Relaxed structures: Cmcm YGe(010) on Pbcn CaB2O4(001)

3 cells of YGe(010) on 1 of CaB2O4(001), with [100] along [010]; the film is strained by +0.0% and −1.7% in the plane and +0.4% along its normal. The learned potential PET-MAD placed the film on the substrate, for up to three pairs of terminations. DFT then relaxed up to 6 Å on each side of the interface, with the rest of the substrate held and the rest of the film rigid, and the same atoms of each slab alone.

The interface (24 B, 12 Ca, 18 Ge, 48 O and 18 Y atoms), relaxed in r2SCAN+rVV10:
120
Lattice="4.2764 0 0 0 11.6217 0 0 0 46.08" pbc="T T F"
B 1.548 2.208 6.638
B 3.686 3.597 6.636
O 1.143 0.951 6.664
O 2.939 2.421 6.664
O 0.8 3.383 6.665
O 3.28 4.854 6.657
Ca 3.379 0.091 7.403
Ca 1.238 5.715 7.4
O 0.584 8.207 7.596
O 2.722 9.221 7.6
B 3.49 8.093 7.904
B 1.351 9.335 7.907
O 3.035 6.958 8.402
O 0.894 10.467 8.408
O 3.296 1.006 9.475
O 1.158 4.804 9.474
B 2.865 2.239 9.696
B 0.726 3.57 9.695
O 1.483 2.417 9.837
O 3.622 3.392 9.837
Ca 3.125 5.844 10.426
Ca 0.986 11.585 10.428
O 3.606 8.224 11.123
O 1.468 9.208 11.128
B 0.714 8.051 11.227
B 2.852 9.381 11.228
O 1.151 6.813 11.387
O 3.289 10.62 11.387
O 0.988 1.002 12.526
O 3.126 4.809 12.526
B 1.423 2.235 12.727
B 3.561 3.575 12.727
O 2.809 2.413 12.858
O 0.671 3.398 12.858
Ca 3.301 0 13.482
Ca 1.163 5.811 13.482
O 0.671 8.224 14.106
O 2.809 9.209 14.106
B 3.561 8.046 14.237
B 1.423 9.386 14.237
O 3.126 6.813 14.439
O 0.988 10.62 14.439
O 3.289 1.002 15.578
O 1.151 4.809 15.578
B 2.853 2.235 15.779
B 0.715 3.575 15.779
O 1.467 2.413 15.91
O 3.605 3.398 15.91
Ca 0.975 0 16.534
Ca 3.114 5.811 16.534
O 3.605 8.224 17.158
O 1.467 9.209 17.158
B 0.715 8.046 17.289
B 2.853 9.386 17.289
O 1.151 6.813 17.491
O 3.289 10.62 17.491
O 0.981 0.991 18.634
O 3.118 4.794 18.624
B 1.418 2.223 18.832
B 3.555 3.56 18.828
O 0.666 3.387 18.944
O 2.804 2.399 18.968
Ca 1.164 5.806 19.568
Ca 3.319 11.601 19.611
O 0.665 8.226 20.193
O 2.804 9.202 20.186
B 3.558 8.045 20.326
B 1.42 9.383 20.363
O 3.125 6.807 20.529
O 0.989 10.616 20.584
O 1.154 4.784 21.671
O 3.303 0.944 21.75
B 0.731 3.533 21.842
B 2.867 2.191 21.87
O 1.478 2.371 21.937
O 3.617 3.359 21.91
Ca 3.168 5.68 22.537
Ca 1.037 0.001 22.703
O 1.733 9.136 22.966
O 3.884 8.132 23.246
B 3.087 9.284 23.3
B 1.014 8.012 23.376
O 3.473 10.511 23.641
O 1.561 6.849 23.687
Y 2.921 6.971 25.814
Y 3.082 10.873 25.901
Y 3.016 3.141 25.951
Ge 0.914 1.189 26.283
Ge 0.834 5.042 26.446
Ge 0.878 8.917 26.483
Ge 0.873 6.995 28.23
Ge 0.878 3.141 28.294
Ge 0.896 10.852 28.27
Y 3.027 1.202 28.801
Y 3.01 5.056 28.844
Y 3.022 8.909 28.834
Y 0.885 3.123 31.222
Y 0.885 6.997 31.222
Y 0.885 10.871 31.222
Ge 3.023 1.186 31.804
Ge 3.023 5.06 31.804
Ge 3.023 8.934 31.804
Ge 3.023 3.124 33.615
Ge 3.023 6.998 33.615
Ge 3.023 10.872 33.615
Y 0.885 1.187 34.196
Y 0.885 5.061 34.196
Y 0.885 8.934 34.196
Y 3.025 3.124 36.571
Y 3.025 6.998 36.571
Y 3.025 10.872 36.571
Ge 0.884 1.188 37.166
Ge 0.884 5.062 37.166
Ge 0.884 8.936 37.166
Ge 0.885 3.126 39.007
Ge 0.885 7 39.007
Ge 0.885 10.874 39.007
Y 3.023 1.19 39.465
Y 3.023 5.064 39.465
Y 3.023 8.938 39.465

The strained slab of Cmcm YGe(010) alone (18 Ge and 18 Y atoms), relaxed in r2SCAN+rVV10:
36
Lattice="4.2764 0 0 0 11.6217 0 0 0 26.88" pbc="T T F"
Y 3.156 3.135 6.681
Y 3.156 7.009 6.681
Y 3.156 10.883 6.681
Ge 1.018 1.198 7.121
Ge 1.018 5.072 7.121
Ge 1.018 8.946 7.121
Ge 1.018 3.135 8.987
Ge 1.018 7.009 8.987
Ge 1.018 10.883 8.987
Y 3.155 1.198 9.557
Y 3.155 5.072 9.557
Y 3.155 8.946 9.557
Y 1.017 3.134 11.952
Y 1.017 7.008 11.952
Y 1.017 10.881 11.952
Ge 3.155 1.196 12.534
Ge 3.155 5.07 12.534
Ge 3.155 8.944 12.534
Ge 3.155 3.134 14.344
Ge 3.155 7.008 14.344
Ge 3.155 10.882 14.344
Y 1.017 1.197 14.926
Y 1.017 5.071 14.926
Y 1.017 8.944 14.926
Y 3.157 3.134 17.3
Y 3.157 7.008 17.3
Y 3.157 10.882 17.3
Ge 1.017 1.198 17.896
Ge 1.017 5.072 17.896
Ge 1.017 8.946 17.896
Ge 1.018 3.136 19.737
Ge 1.018 7.01 19.737
Ge 1.018 10.884 19.737
Y 3.155 1.201 20.194
Y 3.155 5.074 20.194
Y 3.155 8.948 20.194

The interface (24 B, 12 Ca, 18 Ge, 48 O and 18 Y atoms), relaxed in r2SCAN+rVV10:
120
Lattice="4.2764 0 0 0 11.6217 0 0 0 48" pbc="T T F"
O 1.143 0.951 7.307
B 1.548 2.208 7.281
O 2.939 2.421 7.307
O 0.8 3.383 7.309
B 3.686 3.597 7.28
O 3.28 4.854 7.301
Ca 3.379 0.091 8.046
Ca 1.238 5.715 8.043
O 0.584 8.207 8.24
O 2.722 9.221 8.244
B 3.49 8.093 8.548
B 1.351 9.335 8.55
O 3.035 6.958 9.046
O 0.894 10.467 9.052
O 3.296 1.006 10.119
O 1.158 4.804 10.117
B 2.865 2.239 10.34
B 0.726 3.57 10.338
O 1.483 2.417 10.48
O 3.622 3.392 10.48
Ca 3.125 5.844 11.069
Ca 0.986 11.585 11.072
O 3.606 8.224 11.766
O 1.468 9.208 11.771
B 0.714 8.051 11.871
B 2.852 9.381 11.871
O 1.151 6.813 12.03
O 3.289 10.62 12.03
O 0.988 1.002 13.169
O 3.126 4.809 13.169
B 1.423 2.235 13.371
B 3.561 3.575 13.371
O 2.809 2.413 13.502
O 0.671 3.398 13.502
Ca 3.301 0 14.126
Ca 1.163 5.811 14.126
O 0.671 8.224 14.749
O 2.809 9.209 14.749
B 3.561 8.046 14.881
B 1.423 9.386 14.881
O 3.126 6.813 15.082
O 0.988 10.62 15.082
O 3.289 1.002 16.221
O 1.151 4.809 16.221
B 2.853 2.235 16.423
B 0.715 3.575 16.423
O 1.467 2.413 16.554
O 3.605 3.398 16.554
Ca 0.975 0 17.178
Ca 3.114 5.811 17.178
O 3.605 8.224 17.801
O 1.467 9.209 17.801
B 0.715 8.046 17.933
B 2.853 9.386 17.933
O 1.151 6.813 18.134
O 3.289 10.62 18.134
O 0.967 1.009 19.274
O 3.103 4.8 19.269
B 1.401 2.24 19.492
B 3.539 3.572 19.491
O 2.786 2.412 19.635
O 0.648 3.398 19.636
Ca 1.15 5.819 20.23
Ca 3.293 11.616 20.22
O 0.636 8.228 20.794
O 2.773 9.2 20.791
B 1.393 9.382 20.949
B 3.529 8.046 20.968
O 3.095 6.809 21.183
O 0.965 10.621 21.173
O 3.28 0.997 22.37
O 1.141 4.827 22.359
B 2.855 2.244 22.567
B 0.714 3.588 22.557
O 1.466 2.424 22.667
O 3.606 3.404 22.677
Ca 1.054 0.063 23.212
Ca 3.089 5.804 23.299
O 3.84 8.286 23.475
O 1.721 9.254 23.695
B 0.905 8.13 23.838
B 3.105 9.352 23.986
O 1.213 6.907 24.275
O 3.679 10.51 24.35
Ge 2.458 0.917 26.442
Ge 2.644 4.659 26.405
Y 0.558 6.625 26.524
Y 0.295 10.506 26.518
Ge 2.616 8.54 26.725
Y 0.414 2.775 26.793
Y 2.55 0.79 29.298
Y 2.572 4.721 29.286
Y 2.561 8.567 29.438
Ge 0.423 2.761 29.962
Ge 0.428 6.615 29.986
Ge 0.418 10.518 29.983
Ge 0.422 0.82 31.765
Ge 0.422 4.694 31.765
Ge 0.422 8.568 31.765
Y 2.56 2.757 32.347
Y 2.56 6.631 32.347
Y 2.56 10.505 32.347
Y 0.422 0.82 34.738
Y 0.422 4.694 34.738
Y 0.422 8.568 34.738
Ge 2.56 2.756 35.32
Ge 2.56 6.63 35.32
Ge 2.56 10.504 35.32
Ge 2.562 0.82 37.094
Ge 2.562 4.694 37.094
Ge 2.562 8.568 37.094
Y 0.423 2.753 37.716
Y 0.423 6.627 37.716
Y 0.423 10.501 37.716
Y 2.563 0.821 40.311
Y 2.563 4.695 40.311
Y 2.563 8.569 40.311
Ge 0.426 2.759 40.545
Ge 0.426 6.632 40.545
Ge 0.426 10.506 40.545

The strained slab of Cmcm YGe(010) alone (18 Ge and 18 Y atoms), relaxed in r2SCAN+rVV10:
36
Lattice="4.2764 0 0 0 11.6217 0 0 0 28" pbc="T T F"
Ge 2.578 0.837 6.994
Ge 2.579 4.711 6.993
Ge 2.579 8.585 6.996
Y 0.438 2.772 7.223
Y 0.44 6.647 7.228
Y 0.439 10.52 7.225
Y 2.576 0.825 9.826
Y 2.576 4.697 9.825
Y 2.576 8.572 9.827
Ge 0.436 2.765 10.451
Ge 0.436 6.638 10.452
Ge 0.436 10.512 10.452
Ge 0.436 0.826 12.227
Ge 0.436 4.7 12.227
Ge 0.436 8.574 12.227
Y 2.574 2.763 12.809
Y 2.574 6.636 12.809
Y 2.574 10.51 12.809
Y 0.436 0.826 15.2
Y 0.436 4.699 15.2
Y 0.436 8.573 15.2
Ge 2.574 2.762 15.781
Ge 2.574 6.636 15.781
Ge 2.574 10.51 15.781
Ge 2.576 0.826 17.555
Ge 2.576 4.7 17.555
Ge 2.576 8.574 17.555
Y 0.438 2.759 18.177
Y 0.438 6.633 18.177
Y 0.438 10.507 18.177
Y 2.578 0.827 20.773
Y 2.578 4.701 20.773
Y 2.578 8.575 20.773
Ge 0.44 2.764 21.006
Ge 0.44 6.638 21.006
Ge 0.44 10.512 21.006
